Relaxed structures: P4/nmm HfSiS(001) on P42/mnm MoO2(001)

2 cells of HfSiS(001) on 1 of MoO2(001), with [1-10] along [100]; the film is strained by −1.2% and −1.2% in the plane and +1.2% along its normal. The learned potential PET-MAD placed the film on the substrate, for up to three pairs of terminations. DFT then relaxed up to 6 Å on each side of the interface, with the rest of the substrate held and the rest of the film rigid, and the same atoms of each slab alone.

The interface (8 Hf, 9 Mo, 18 O, 8 S and 8 Si atoms), relaxed in r2SCAN+rVV10:
51
Lattice="4.912 0 0 0 4.912 0 0 0 40.32" pbc="T T F"
O 1.306 1.305 6.816
O 3.607 3.607 6.808
Mo 4.91 4.91 7.061
O 3.824 1.087 8.216
Mo 2.455 2.452 8.168
O 1.086 3.823 8.211
O 1.378 1.375 9.498
O 3.535 3.534 9.497
Mo 0 4.91 9.504
Mo 2.457 2.454 10.732
O 3.851 1.058 10.911
O 1.057 3.852 10.91
Mo 0 0 12.319
O 1.382 1.382 12.319
O 3.53 3.53 12.319
O 3.837 1.076 13.663
O 1.077 3.836 13.661
Mo 2.457 2.456 13.769
O 1.373 1.372 15.043
O 3.54 3.539 15.044
Mo 0.001 4.911 14.989
O 3.823 1.089 16.322
Mo 2.457 2.456 16.297
O 1.089 3.822 16.323
Mo 0 0 17.55
O 1.361 1.361 17.79
O 3.551 3.551 17.79
S 3.733 1.179 19.38
S 1.18 3.732 19.379
Hf 1.264 1.263 20.122
Hf 3.649 3.648 20.122
Si 2.456 0 22.349
Si 0 2.456 22.349
Si 2.456 2.456 22.347
Si 0 0 22.359
Hf 3.684 1.228 24.514
Hf 1.228 3.684 24.514
S 1.228 1.228 25.427
S 3.684 3.684 25.427
S 3.685 1.228 27.391
S 1.229 3.684 27.391
Hf 1.229 1.227 28.304
Hf 3.685 3.683 28.304
Si 0.001 0.001 30.439
Si 0 2.455 30.439
Si 2.457 2.457 30.439
Si 2.456 4.911 30.439
Hf 3.684 1.228 32.564
Hf 1.228 3.684 32.564
S 1.227 1.228 33.562
S 3.683 3.684 33.562

The strained slab of P4/nmm HfSiS(001) alone (8 Hf, 8 S and 8 Si atoms), relaxed in r2SCAN+rVV10:
24
Lattice="4.912 0 0 0 4.912 0 0 0 28" pbc="T T F"
S 3.687 1.226 6.772
S 1.231 3.682 6.772
Hf 1.232 1.226 7.794
Hf 3.688 3.682 7.794
Si 0.004 2.454 9.934
Si 2.459 2.454 9.934
Si 0.004 4.91 9.934
Si 2.459 4.91 9.934
Hf 3.688 1.226 12.103
Hf 1.232 3.682 12.103
S 1.231 1.226 13.016
S 3.687 3.682 13.016
S 3.688 1.226 14.98
S 1.232 3.682 14.98
Hf 1.232 1.225 15.893
Hf 3.688 3.681 15.893
Si 0.003 2.454 18.028
Si 2.46 2.455 18.028
Si 0.004 4.911 18.028
Si 2.459 4.91 18.028
Hf 3.688 1.226 20.153
Hf 1.232 3.682 20.153
S 1.231 1.226 21.151
S 3.687 3.682 21.151
